Relaxed point defects in NaB13C2 (Imma)

Each is one defect in a periodic cell, named by the atoms that it adds and removes. Nearby atoms may have rearranged, and its site needn't be the most stable one. Unless it was free, the lattice is the bulk crystal's, which may come from another functional.

B in place of one Na atom (B105C16Na7, charge +1, atomic moments summing to 0.6 μB), relaxed in r2SCAN:
128
Lattice="-5.6602 0 -8.0704 -5.6602 0 8.0704 0 10.9167 0" pbc="T T T"
B -5.658 7.274 -7.963
B -5.658 9.104 -7.961
B -5.658 0.83 -6.655
B -5.658 4.633 -6.654
B -7.571 6.18 -5.335
Na -5.658 8.189 -5.333
B -7.571 10.198 -5.335
C -5.655 1.314 -5.101
B -5.655 2.731 -5.062
C -5.655 4.149 -5.1
B -7.042 0.79 -4.461
B -4.269 0.787 -4.457
B -7.044 4.669 -4.462
B -4.268 4.672 -4.458
B -8.489 1.819 -3.941
B -2.826 1.817 -3.937
B -8.494 3.642 -3.942
B -2.823 3.644 -3.936
B -7.053 6.239 -3.638
B -4.257 6.242 -3.639
B -7.055 10.136 -3.637
B -4.255 10.134 -3.638
C -5.657 6.772 -2.988
C -5.657 9.608 -2.988
B -5.658 8.19 -2.878
B -7.594 0.739 -2.79
B -3.724 0.731 -2.778
B -7.597 4.72 -2.791
B -3.723 4.729 -2.778
B -8.489 6.273 -2.634
B -2.822 6.275 -2.637
B -8.49 10.105 -2.634
B -2.82 10.103 -2.637
B -5.87 2.744 -1.546
B -5.654 6.231 -1.461
B -5.654 10.148 -1.461
B -4.703 0.74 -1.322
B -6.572 0.803 -1.321
Na -8.655 2.729 -1.324
Na -2.792 2.729 -1.338
B -6.572 4.66 -1.32
B -4.704 4.721 -1.322
B -8.478 8.19 -1.182
B -2.83 8.19 -1.185
C -8.484 6.772 -1.075
C -2.829 6.775 -1.076
C -8.484 9.607 -1.075
C -2.829 9.604 -1.076
B -9.887 6.244 -0.424
B -7.107 6.228 -0.434
B -4.216 6.249 -0.431
B -1.43 6.243 -0.424
B -9.887 10.134 -0.424
B -4.215 10.131 -0.43
B -1.43 10.135 -0.423
B -7.107 10.151 -0.434
B -5.64 1.769 -0.101
B -5.64 3.695 -0.095
B -5.668 7.257 0.069
B -5.668 9.122 0.07
B -9.89 0.786 0.4
B -7.115 0.775 0.415
B -4.194 0.773 0.399
B -1.425 0.788 0.399
B -9.89 4.676 0.401
B -7.115 4.688 0.416
B -4.194 4.69 0.4
B -1.425 4.674 0.399
C -8.491 1.319 1.046
C -2.823 1.319 1.046
C -8.491 4.143 1.046
C -2.824 4.144 1.046
B -8.499 2.731 1.158
B -2.81 2.731 1.153
B -10.411 6.18 1.276
B -6.576 6.181 1.268
B -4.744 6.18 1.268
B -0.907 6.179 1.276
Na -8.541 8.189 1.281
Na -2.781 8.189 1.28
B -10.411 10.2 1.275
B -6.576 10.197 1.268
B -4.743 10.199 1.268
B -0.906 10.201 1.277
B -5.66 0.807 1.426
B -5.659 4.658 1.428
B -8.492 0.813 2.607
B -2.823 0.813 2.604
B -8.489 4.648 2.607
B -2.825 4.65 2.604
B -9.4 6.182 2.735
B -7.578 6.186 2.733
B -3.733 6.189 2.735
Na -5.659 8.189 2.743
B -9.4 10.196 2.735
B -7.579 10.194 2.732
B -3.734 10.192 2.735
B -5.654 2.73 2.865
C -5.655 1.317 2.962
C -5.655 4.143 2.962
B -7.056 0.784 3.606
B -4.258 0.785 3.607
B -7.055 4.679 3.607
B -4.26 4.68 3.607
B -8.486 7.276 3.899
B -2.824 7.275 3.901
B -8.484 9.102 3.899
B -2.828 9.104 3.902
B -7.048 6.248 4.432
B -4.263 6.249 4.434
B -7.047 10.132 4.431
B -4.264 10.133 4.434
C -5.656 6.777 5.081
C -5.656 9.601 5.082
B -5.656 8.189 5.192
B -7.571 0.724 5.303
B -3.744 0.724 5.307
Na -5.693 2.729 5.31
B -7.57 4.739 5.304
B -3.746 4.739 5.306
B -5.658 6.276 6.639
B -5.659 10.102 6.64
B -6.568 0.722 6.77
B -4.751 0.719 6.768
B -6.567 4.739 6.77
B -4.75 4.741 6.769
B -5.658 1.817 7.937
B -5.658 3.644 7.94

B in place of one Na atom (B105C16Na7, charge -1, atomic moments summing to 0.6 μB), loosely relaxed in r2SCAN:
128
Lattice="-5.6602 0 -8.0704 -5.6602 0 8.0704 0 10.9167 0" pbc="T T T"
B -5.648 7.27 -7.953
B -5.648 9.105 -7.954
B -6.554 6.177 -6.787
B -6.553 10.199 -6.789
B -5.643 0.857 -6.63
B -5.644 4.601 -6.626
B -7.577 6.222 -5.33
B -3.737 6.18 -5.316
Na -5.616 8.188 -5.319
B -7.577 10.156 -5.332
B -3.736 10.196 -5.318
C -5.654 1.314 -5.107
C -5.658 4.146 -5.103
B -5.893 2.729 -4.603
B -6.989 0.707 -4.506
B -6.99 4.757 -4.502
B -4.29 0.793 -4.447
B -4.292 4.666 -4.444
B -8.469 1.756 -3.93
B -2.835 1.814 -3.918
B -2.837 3.646 -3.916
B -8.465 3.705 -3.925
B -4.254 6.24 -3.619
B -7.048 6.255 -3.615
B -7.046 10.124 -3.617
B -4.254 10.136 -3.622
B -7.034 2.717 -3.361
C -5.653 6.778 -2.967
C -5.652 9.598 -2.972
B -5.649 8.188 -2.861
B -3.746 0.72 -2.752
B -7.549 0.758 -2.739
B -9.398 4.742 -2.737
B -7.549 4.705 -2.737
B -3.747 4.739 -2.75
B -8.485 6.279 -2.614
B -2.824 6.272 -2.618
B -8.483 10.101 -2.616
B -2.823 10.104 -2.621
B -5.654 6.268 -1.412
B -5.653 10.106 -1.415
B -10.404 0.727 -1.284
B -6.551 0.729 -1.282
B -4.746 0.729 -1.302
B -0.905 0.726 -1.287
Na -2.997 2.729 -1.332
B -10.404 4.732 -1.282
B -6.552 4.729 -1.281
B -4.747 4.728 -1.301
B -0.907 4.733 -1.284
Na -8.482 2.73 -1.208
B -8.481 8.187 -1.167
B -2.821 8.187 -1.169
C -8.482 6.773 -1.058
C -2.821 6.774 -1.056
C -8.48 9.602 -1.064
C -2.82 9.6 -1.06
B -9.879 6.237 -0.407
B -7.084 6.24 -0.408
B -4.221 6.238 -0.415
B -1.423 6.24 -0.411
B -9.878 10.137 -0.409
B -7.084 10.134 -0.41
B -4.219 10.135 -0.417
B -1.423 10.135 -0.413
B -5.648 1.818 -0.13
B -5.65 3.639 -0.128
B -5.653 7.272 0.125
B -5.653 9.101 0.124
B -9.882 0.79 0.418
B -7.086 0.789 0.414
B -4.219 0.784 0.404
B -1.414 0.788 0.413
B -9.884 4.668 0.42
B -7.087 4.668 0.416
B -4.22 4.672 0.407
B -1.415 4.671 0.416
C -8.481 1.317 1.063
C -2.82 1.315 1.055
C -8.483 4.141 1.066
C -2.82 4.145 1.059
B -8.503 2.729 1.197
B -2.798 2.729 1.156
B -10.405 6.172 1.288
B -6.566 6.179 1.291
B -4.746 6.183 1.284
Na -8.493 8.187 1.295
Na -2.812 8.188 1.265
B -10.405 10.203 1.286
B -6.566 10.195 1.288
B -4.744 10.191 1.283
B -5.649 0.813 1.41
B -5.65 4.643 1.412
B -8.492 0.814 2.625
B -2.806 0.788 2.6
B -8.494 4.644 2.627
B -2.806 4.673 2.603
B -3.734 6.186 2.745
Na -5.674 8.187 2.75
B -7.574 10.195 2.749
B -3.733 10.191 2.742
B -7.575 6.179 2.751
B -5.656 2.73 2.866
C -5.651 1.318 2.972
C -5.651 4.142 2.977
B -7.055 0.784 3.624
B -4.259 0.787 3.616
B -7.056 4.675 3.627
B -4.259 4.673 3.619
B -8.48 7.273 3.918
B -2.835 7.278 3.924
B -8.481 9.103 3.918
B -2.834 9.101 3.924
B -7.05 6.242 4.45
B -7.05 10.134 4.448
B -4.259 6.239 4.457
B -4.258 10.138 4.454
C -5.652 6.774 5.098
C -5.651 9.602 5.095
B -5.65 8.188 5.205
B -7.581 0.725 5.322
B -3.739 0.717 5.33
Na -5.726 2.729 5.335
B -7.581 4.734 5.324
B -5.651 6.269 6.656
B -5.65 10.107 6.654
B -5.651 1.819 7.951
B -5.652 3.64 7.953

B in place of one Na atom (B105C16Na7, charge -3, atomic moments summing to 0.7 μB), loosely relaxed in r2SCAN:
128
Lattice="-5.6602 0 -8.0704 -5.6602 0 8.0704 0 10.9167 0" pbc="T T T"
B -5.648 7.254 -7.956
B -5.641 9.123 -7.938
B -6.559 10.208 -6.77
B -4.748 10.214 -6.763
B -5.671 4.598 -6.659
B -5.655 0.864 -6.601
B -3.741 6.16 -5.333
Na -5.644 8.191 -5.334
B -7.571 10.125 -5.308
B -3.724 10.207 -5.305
C -5.663 1.316 -5.055
C -5.665 4.138 -5.134
B -5.844 2.735 -4.6
B -7.002 0.668 -4.465
B -7.014 4.781 -4.545
B -4.273 0.795 -4.419
B -4.287 4.654 -4.447
B -8.417 1.688 -3.901
B -2.836 1.818 -3.899
B -2.844 3.624 -3.918
B -4.253 6.228 -3.635
B -7.053 6.261 -3.635
B -7.044 10.08 -3.598
B -4.238 10.137 -3.607
B -7.09 3.085 -3.495
C -5.658 6.772 -3
C -5.631 9.585 -2.956
B -5.625 8.179 -2.863
B -7.57 4.713 -2.77
B -3.744 4.727 -2.751
B -7.552 0.68 -2.723
B -3.73 0.722 -2.725
B -8.512 6.271 -2.619
B -2.82 6.269 -2.639
B -8.494 10.068 -2.591
B -2.806 10.097 -2.619
B -2.089 8.207 -1.597
B -5.646 6.287 -1.433
B -5.631 10.092 -1.401
B -10.408 0.738 -1.269
B -6.532 0.715 -1.277
B -4.717 0.706 -1.273
B -0.913 0.751 -1.256
B -6.525 4.734 -1.286
B -0.931 4.702 -1.287
B -4.728 4.753 -1.298
Na -8.527 2.687 -1.223
B -8.51 8.187 -1.158
Na -2.875 2.72 -1.083
C -8.497 6.765 -1.079
C -2.79 6.832 -1.106
C -2.78 9.552 -1.072
C -8.481 9.594 -1.015
B -9.902 6.226 -0.429
B -1.438 6.224 -0.42
B -7.092 6.253 -0.427
B -4.193 6.323 -0.445
B -9.888 10.147 -0.394
B -7.072 10.129 -0.394
B -4.179 10.065 -0.415
B -1.419 10.151 -0.384
B -5.627 1.792 -0.12
B -5.633 3.663 -0.134
B -5.672 7.3 0.099
B -5.658 9.083 0.122
B -4.186 0.723 0.446
B -9.884 0.797 0.439
B -7.059 0.779 0.433
B -1.48 4.603 0.423
B -9.894 4.659 0.402
B -7.081 4.678 0.404
B -4.203 4.74 0.414
B -1.461 0.855 0.463
C -8.483 4.139 1.036
C -8.467 1.316 1.075
C -2.854 1.34 1.125
C -2.88 4.116 1.083
Na -2.845 8.196 1.063
B -8.466 2.728 1.193
B -10.418 6.16 1.273
B -6.573 6.202 1.275
B -4.759 6.248 1.263
B -0.912 6.166 1.263
Na -8.461 8.207 1.307
B -4.734 10.135 1.299
B -6.55 10.174 1.308
B -5.643 4.688 1.418
B -5.625 0.773 1.452
B -3.45 2.72 1.516
B -5.017 2.721 2.525
B -2.857 4.732 2.548
B -2.812 0.735 2.61
B -8.468 0.824 2.644
B -8.486 4.62 2.617
B -7.57 6.159 2.745
B -1.942 6.244 2.72
B -3.756 6.255 2.739
B -3.728 10.125 2.776
B -7.548 10.211 2.774
C -5.62 4.106 2.919
C -5.589 1.347 2.963
Na -5.647 8.2 2.983
B -4.275 0.71 3.621
B -7 0.848 3.622
B -7.022 4.602 3.593
B -4.326 4.761 3.571
B -8.481 7.251 3.894
B -2.826 7.287 3.939
B -8.47 9.116 3.908
B -2.817 9.065 3.957
B -2.91 3.759 4.106
B -7.029 6.19 4.442
B -4.319 6.315 4.46
B -4.291 10.05 4.488
B -7.008 10.182 4.469
Na -5.765 2.715 5.094
C -5.7 6.811 5.115
C -5.678 9.565 5.141
B -7.572 0.743 5.336
B -3.742 0.69 5.333
B -7.587 4.705 5.306
B -3.792 4.766 5.296
B -6.247 8.193 5.521
B -5.673 6.237 6.618
B -5.655 10.137 6.646
B -4.77 4.712 6.772
B -5.658 1.829 7.974
B -5.671 3.622 7.95

B in place of one Na atom (B105C16Na7, charge -5, atomic moments summing to 0.6 μB), relaxed in r2SCAN:
128
Lattice="-5.6602 0 -8.0704 -5.6602 0 8.0704 0 10.9167 0" pbc="T T T"
B -5.659 7.247 -7.964
B -5.655 9.137 -7.949
B -4.75 10.219 -6.77
B -5.657 0.871 -6.604
B -5.658 4.597 -6.65
Na -5.656 8.186 -5.342
B -7.576 10.125 -5.319
B -3.726 10.216 -5.302
C -5.673 1.322 -5.064
C -5.656 4.144 -5.132
B -5.927 2.746 -4.596
B -7.004 0.669 -4.475
B -4.288 4.652 -4.46
B -7.003 4.751 -4.533
B -4.285 0.809 -4.428
B -8.535 3.757 -3.958
B -8.433 1.685 -3.897
B -2.838 1.833 -3.92
B -2.844 3.623 -3.935
B -7.056 6.249 -3.633
B -4.242 6.22 -3.628
B -7.047 10.078 -3.602
B -4.232 10.154 -3.601
B -7.105 2.945 -3.429
C -5.654 6.77 -2.999
C -5.628 9.585 -2.957
B -5.614 8.176 -2.866
B -3.744 4.71 -2.758
B -9.397 0.68 -2.735
B -7.556 0.671 -2.722
B -3.731 0.747 -2.733
B -7.56 4.706 -2.745
B -2.812 6.226 -2.611
B -8.504 6.286 -2.633
B -8.497 10.052 -2.602
B -2.8 10.149 -2.589
B -2.187 8.189 -1.516
B -5.641 6.288 -1.424
B -5.627 10.09 -1.397
B -10.402 0.746 -1.271
B -6.541 0.704 -1.278
B -4.725 0.716 -1.275
B -0.902 0.784 -1.26
B -4.736 4.744 -1.299
B -0.915 4.677 -1.286
B -6.545 4.753 -1.286
Na -8.466 2.71 -1.244
B -8.512 8.187 -1.158
Na -2.881 2.727 -1.084
C -8.494 6.77 -1.079
C -2.776 6.807 -1.111
C -2.763 9.57 -1.087
C -8.486 9.593 -1.017
B -9.9 6.228 -0.431
B -1.454 6.18 -0.439
B -7.085 6.258 -0.421
B -4.178 6.316 -0.448
B -7.072 10.124 -0.392
B -4.165 10.063 -0.422
B -9.892 10.152 -0.397
B -1.441 10.199 -0.415
B -5.641 1.793 -0.123
B -5.645 3.669 -0.134
B -5.661 7.297 0.105
B -5.652 9.086 0.122
B -4.191 0.727 0.438
B -9.883 0.803 0.435
B -7.062 0.775 0.43
B -1.467 4.595 0.422
B -9.888 4.664 0.401
B -7.075 4.687 0.408
B -4.206 4.736 0.409
B -1.455 0.867 0.454
C -8.478 4.143 1.038
Na -2.849 8.192 1.014
C -8.465 1.321 1.07
C -2.861 1.345 1.122
C -2.879 4.112 1.081
B -8.47 2.733 1.186
B -10.413 6.164 1.269
B -6.565 6.205 1.281
B -4.751 6.243 1.26
B -0.911 6.161 1.255
Na -8.454 8.2 1.314
B -4.735 10.137 1.289
B -6.552 10.175 1.307
B -0.903 10.214 1.282
B -5.626 0.774 1.446
B -5.639 4.689 1.418
B -3.447 2.728 1.518
B -5.011 2.726 2.523
B -2.818 0.732 2.605
B -8.473 0.831 2.64
B -8.481 4.627 2.615
B -2.844 4.725 2.558
B -9.392 6.163 2.741
B -1.932 6.239 2.722
B -3.743 6.252 2.736
B -7.565 6.161 2.752
B -3.731 10.122 2.77
B -7.555 10.217 2.775
C -5.61 4.109 2.921
C -5.588 1.347 2.956
Na -5.649 8.191 3.003
B -4.272 0.711 3.62
B -7.003 0.86 3.616
B -7.016 4.598 3.592
B -4.303 4.75 3.581
B -8.477 7.245 3.912
B -2.835 7.286 3.924
B -8.471 9.132 3.926
B -2.826 9.06 3.945
B -7.034 6.18 4.453
B -4.313 6.32 4.467
B -4.3 10.043 4.49
B -7.022 10.195 4.476
Na -5.736 2.725 5.089
C -5.712 6.808 5.125
C -5.7 9.568 5.15
B -7.571 0.779 5.323
B -7.582 4.679 5.299
B -3.773 4.767 5.303
B -6.292 8.188 5.556
B -5.677 6.227 6.623
B -5.665 10.152 6.647
B -4.758 4.711 6.772
B -5.641 1.839 7.978
B -5.647 3.623 7.958

B in place of one C atom (B105C15Na8, charge +1), loosely relaxed in r2SCAN:
128
Lattice="-5.6602 0 -8.0704 -5.6602 0 8.0704 0 10.9167 0" pbc="T T T"
B -5.66 7.277 -7.917
B -5.663 9.163 -7.892
B -5.662 1.015 -6.775
B -6.561 6.136 -6.778
B -4.76 6.139 -6.779
B -4.753 10.311 -6.758
B -5.659 4.552 -6.657
B -5.643 2.269 -5.295
B -7.548 6.128 -5.329
B -3.768 6.133 -5.328
Na -5.66 8.134 -5.326
B -7.576 10.258 -5.302
B -3.755 10.272 -5.296
B -5.656 0.706 -5.132
C -5.654 3.852 -5.14
B -7.032 4.558 -4.472
B -4.284 4.564 -4.47
B -7.139 0.863 -4.385
B -4.178 0.887 -4.382
B -8.535 1.838 -3.891
B -2.778 1.847 -3.89
B -8.514 3.637 -3.913
B -2.803 3.643 -3.911
B -7.034 6.189 -3.642
B -4.285 6.194 -3.641
B -7.057 10.155 -3.571
B -4.27 10.165 -3.569
C -5.661 6.768 -2.996
C -5.661 9.61 -2.95
B -5.66 8.18 -2.873
Na -5.664 2.77 -2.788
B -7.575 4.714 -2.76
B -3.746 4.719 -2.758
B -7.604 0.737 -2.701
B -3.718 0.745 -2.697
B -8.476 6.26 -2.635
B -2.842 6.265 -2.634
B -8.506 10.11 -2.59
B -2.82 10.117 -2.592
B -5.659 6.278 -1.427
B -5.662 10.118 -1.394
B -6.572 0.741 -1.262
B -4.749 0.742 -1.262
B -10.403 0.753 -1.299
B -0.919 0.754 -1.296
Na -8.477 2.777 -1.279
Na -2.841 2.779 -1.277
B -6.568 4.737 -1.294
B -4.749 4.738 -1.296
B -8.494 8.195 -1.16
B -2.827 8.196 -1.161
C -8.484 6.781 -1.079
C -2.835 6.782 -1.076
C -8.501 9.612 -1.028
C -2.822 9.614 -1.033
B -9.885 6.252 -0.415
B -7.091 6.251 -0.425
B -4.228 6.251 -0.425
B -1.434 6.251 -0.415
B -7.096 10.144 -0.392
B -4.227 10.144 -0.394
B -9.883 10.181 -0.406
B -1.441 10.18 -0.405
B -5.661 1.83 -0.105
B -5.66 3.655 -0.121
B -5.66 7.28 0.114
B -5.661 9.109 0.129
B -9.858 0.85 0.381
B -7.089 0.798 0.432
B -4.233 0.797 0.432
B -1.466 0.849 0.384
B -9.888 4.67 0.392
B -7.091 4.687 0.401
B -4.229 4.686 0.4
B -1.431 4.669 0.392
C -8.485 4.156 1.03
C -2.835 4.154 1.028
C -8.475 1.342 1.079
C -2.85 1.339 1.083
B -8.473 2.757 1.168
B -2.849 2.755 1.169
B -6.577 6.187 1.278
B -4.745 6.186 1.277
Na -8.503 8.178 1.295
Na -2.824 8.17 1.293
B -6.574 10.201 1.302
B -4.752 10.198 1.3
B -0.919 10.302 1.31
B -5.661 0.821 1.434
B -5.661 4.657 1.407
B -8.457 0.842 2.63
B -2.863 0.834 2.63
B -8.491 4.624 2.608
B -2.827 4.619 2.607
B -7.594 6.175 2.734
B -3.722 6.171 2.735
Na -5.658 8.163 2.75
B -7.569 10.207 2.762
B -3.755 10.202 2.764
B -5.659 2.738 2.863
C -5.658 1.323 2.992
C -5.66 4.149 2.961
B -7.04 0.789 3.632
B -4.28 0.786 3.635
B -7.053 4.681 3.609
B -4.265 4.677 3.608
B -2.797 7.248 3.9
B -8.524 7.254 3.9
B -8.525 9.116 3.918
B -2.805 9.107 3.917
B -7.064 6.246 4.431
B -4.255 6.241 4.431
B -7.058 10.135 4.463
B -4.268 10.131 4.464
C -5.658 6.778 5.066
C -5.665 9.602 5.132
B -5.662 8.182 5.211
B -7.571 0.737 5.335
B -3.751 0.732 5.337
Na -5.662 2.779 5.298
B -7.576 4.748 5.31
B -3.745 4.744 5.311
B -5.659 6.301 6.649
B -5.662 10.136 6.677
B -6.57 4.761 6.765
B -4.747 4.761 6.763
B -5.661 1.885 7.865
B -5.66 3.671 7.898

B in place of one C atom (B105C15Na8, charge -3), loosely relaxed in r2SCAN:
128
Lattice="-5.6602 0 -8.0704 -5.6602 0 8.0704 0 10.9167 0" pbc="T T T"
B -5.657 7.284 -7.962
B -5.656 9.087 -7.948
B -6.561 10.186 -6.772
B -5.647 0.817 -6.678
B -5.65 4.681 -6.66
B -7.585 6.181 -5.32
B -3.74 6.208 -5.322
B -7.579 10.197 -5.302
B -3.74 10.162 -5.304
B -5.641 2.803 -5.211
B -5.649 1.328 -5.071
C -5.656 4.219 -5.117
Na -5.612 8.199 -5.072
B -7.055 4.671 -4.461
B -4.28 4.716 -4.45
B -4.235 0.747 -4.408
B -7.097 0.804 -4.42
B -8.525 1.803 -3.918
B -2.816 1.775 -3.901
B -8.504 3.623 -3.933
B -2.837 3.641 -3.918
B -7.05 6.209 -3.607
B -4.309 6.309 -3.606
B -4.301 10.056 -3.593
B -7.054 10.164 -3.597
C -5.71 6.8 -2.944
C -5.709 9.563 -2.939
Na -5.655 2.669 -2.81
B -7.585 4.693 -2.766
B -3.754 4.743 -2.761
B -7.613 0.739 -2.743
B -3.722 0.681 -2.736
B -8.484 6.234 -2.603
B -2.843 6.274 -2.629
B -8.491 10.115 -2.59
B -2.832 10.065 -2.614
B -6.282 8.184 -2.515
B -7.865 8.178 -1.519
B -5.67 6.227 -1.447
B -5.669 10.126 -1.439
B -10.4 0.687 -1.288
B -6.573 0.746 -1.277
B -4.742 0.723 -1.281
Na -8.498 2.714 -1.28
Na -2.835 2.714 -1.291
B -10.399 4.747 -1.29
B -6.567 4.685 -1.29
B -4.75 4.707 -1.295
B -2.85 8.177 -1.165
C -8.44 6.795 -1.102
C -2.835 6.764 -1.067
C -8.442 9.553 -1.089
C -2.829 9.584 -1.041
B -7.109 6.192 -0.44
B -4.236 6.223 -0.424
B -1.431 6.247 -0.42
B -9.836 6.308 -0.442
B -9.836 10.05 -0.428
B -4.235 10.127 -0.412
B -1.426 10.113 -0.403
B -7.108 10.157 -0.43
B -5.65 1.809 -0.105
B -5.65 3.62 -0.112
B -5.66 7.243 0.113
B -5.66 9.108 0.117
B -9.879 0.74 0.4
B -7.092 0.788 0.421
B -4.223 0.776 0.418
B -1.422 0.763 0.41
B -7.094 4.644 0.408
B -9.88 4.705 0.401
B -4.222 4.657 0.406
B -1.424 4.684 0.411
Na -8.545 8.189 1.037
C -8.494 1.302 1.077
C -2.823 1.304 1.062
C -8.503 4.131 1.062
C -2.819 4.132 1.051
B -8.525 2.714 1.186
B -2.803 2.716 1.172
B -10.4 6.214 1.267
B -6.575 6.163 1.271
B -4.752 6.164 1.278
B -0.909 6.201 1.28
Na -2.783 8.196 1.299
B -10.403 10.169 1.285
B -6.572 10.183 1.281
B -4.753 10.185 1.289
B -5.661 0.804 1.42
B -5.661 4.627 1.411
B -8.49 0.777 2.637
B -2.839 0.801 2.629
B -2.828 4.635 2.612
B -8.504 4.652 2.619
B -7.582 6.181 2.737
B -3.744 6.168 2.743
Na -5.687 8.176 2.741
B -7.576 10.163 2.748
B -3.748 10.182 2.755
B -5.671 2.712 2.87
C -5.668 1.301 2.981
C -5.668 4.127 2.971
B -7.053 0.751 3.628
B -4.277 0.767 3.628
B -7.065 4.671 3.615
B -4.267 4.661 3.616
B -8.484 7.274 3.913
B -2.841 7.252 3.915
B -8.484 9.076 3.92
B -2.839 9.107 3.921
B -7.06 6.237 4.439
B -4.258 6.226 4.445
B -7.052 10.101 4.452
B -4.262 10.118 4.457
C -5.661 6.758 5.08
C -5.657 9.576 5.103
B -5.642 8.167 5.204
B -7.566 0.688 5.329
B -3.76 0.714 5.327
Na -5.654 2.715 5.328
B -7.588 4.736 5.314
B -3.742 4.715 5.313
B -5.647 6.279 6.65
B -5.645 10.073 6.665
B -6.559 0.693 6.781
B -6.563 4.74 6.78
B -5.65 1.786 7.932
B -5.65 3.652 7.946

B in place of one C atom (B105C15Na8, charge -2, atomic moments summing to 0.7 μB), loosely relaxed in r2SCAN:
128
Lattice="-5.6602 0 -8.0704 -5.6602 0 8.0704 0 10.9167 0" pbc="T T T"
B -5.656 7.287 -7.963
B -5.657 9.087 -7.951
B -6.56 10.184 -6.778
B -5.65 0.821 -6.68
B -5.652 4.678 -6.663
B -3.74 6.208 -5.325
B -7.58 10.186 -5.315
B -3.741 10.166 -5.308
B -5.641 2.802 -5.211
B -5.654 1.324 -5.069
C -5.657 4.219 -5.118
Na -5.615 8.197 -5.111
B -7.05 4.681 -4.463
B -4.282 4.718 -4.451
B -7.09 0.782 -4.422
B -4.234 0.752 -4.408
B -8.515 1.789 -3.909
B -2.821 1.779 -3.899
B -8.494 3.629 -3.925
B -2.843 3.644 -3.914
B -7.055 6.239 -3.626
B -4.304 6.31 -3.61
B -7.064 10.123 -3.619
B -4.295 10.065 -3.599
C -5.702 6.814 -2.947
C -5.696 9.558 -2.945
Na -5.659 2.669 -2.805
B -7.577 4.72 -2.763
B -3.758 4.75 -2.759
B -7.608 0.7 -2.738
B -3.726 0.68 -2.735
B -8.494 6.259 -2.614
B -2.843 6.277 -2.626
B -8.508 10.081 -2.603
B -2.833 10.069 -2.611
B -6.319 8.194 -2.488
B -7.851 8.188 -1.534
B -5.659 6.256 -1.429
B -5.654 10.092 -1.419
B -10.398 0.688 -1.29
B -6.575 0.712 -1.28
B -4.741 0.708 -1.28
Na -8.494 2.714 -1.282
Na -2.832 2.72 -1.293
B -6.568 4.713 -1.293
B -4.75 4.72 -1.295
B -10.394 4.752 -1.29
B -2.84 8.177 -1.167
C -8.448 6.804 -1.098
C -2.83 6.765 -1.065
C -8.456 9.549 -1.078
C -2.824 9.583 -1.043
B -7.106 6.219 -0.423
B -4.227 6.228 -0.418
B -1.427 6.248 -0.423
B -9.84 6.306 -0.438
B -9.844 10.06 -0.424
B -7.105 10.127 -0.409
B -4.224 10.12 -0.405
B -1.425 10.116 -0.408
B -5.655 1.798 -0.114
B -5.654 3.627 -0.123
B -5.652 7.249 0.128
B -5.652 9.095 0.134
B -9.878 0.744 0.403
B -7.094 0.777 0.423
B -4.222 0.772 0.419
B -1.422 0.766 0.406
B -9.88 4.704 0.402
B -7.097 4.654 0.41
B -4.221 4.659 0.405
B -1.424 4.683 0.406
C -2.818 4.132 1.05
C -8.49 1.302 1.074
C -2.825 1.302 1.064
C -8.501 4.134 1.061
Na -8.54 8.187 1.072
B -8.52 2.717 1.182
B -2.802 2.716 1.171
B -10.402 6.211 1.27
B -6.574 6.166 1.28
B -4.749 6.163 1.282
B -0.908 6.201 1.276
Na -2.786 8.193 1.286
B -10.405 10.174 1.286
B -6.572 10.178 1.291
B -4.751 10.182 1.293
B -5.662 0.799 1.421
B -5.661 4.628 1.412
B -8.49 0.783 2.636
B -2.837 0.793 2.626
B -2.825 4.636 2.611
B -8.504 4.652 2.619
B -7.584 6.183 2.739
B -3.744 6.166 2.739
B -1.924 6.184 2.74
Na -5.685 8.176 2.747
B -7.579 10.164 2.752
B -3.749 10.177 2.751
B -5.671 2.711 2.872
C -5.667 1.299 2.982
C -5.668 4.127 2.972
B -7.054 0.755 3.632
B -4.276 0.761 3.627
B -7.067 4.671 3.618
B -4.265 4.661 3.617
B -8.485 7.279 3.913
B -2.85 7.257 3.901
B -8.485 9.076 3.921
B -2.853 9.092 3.907
B -7.061 6.238 4.442
B -4.265 6.229 4.44
B -7.056 10.105 4.455
B -4.272 10.11 4.452
C -5.663 6.76 5.079
C -5.664 9.576 5.103
B -5.648 8.168 5.206
B -7.568 0.692 5.332
B -3.76 0.702 5.326
Na -5.656 2.72 5.331
B -7.59 4.739 5.316
B -3.739 4.724 5.314
B -5.645 6.282 6.648
B -5.646 10.076 6.661
B -6.557 0.697 6.779
B -6.561 4.743 6.777
B -5.646 1.79 7.931
B -5.648 3.653 7.941
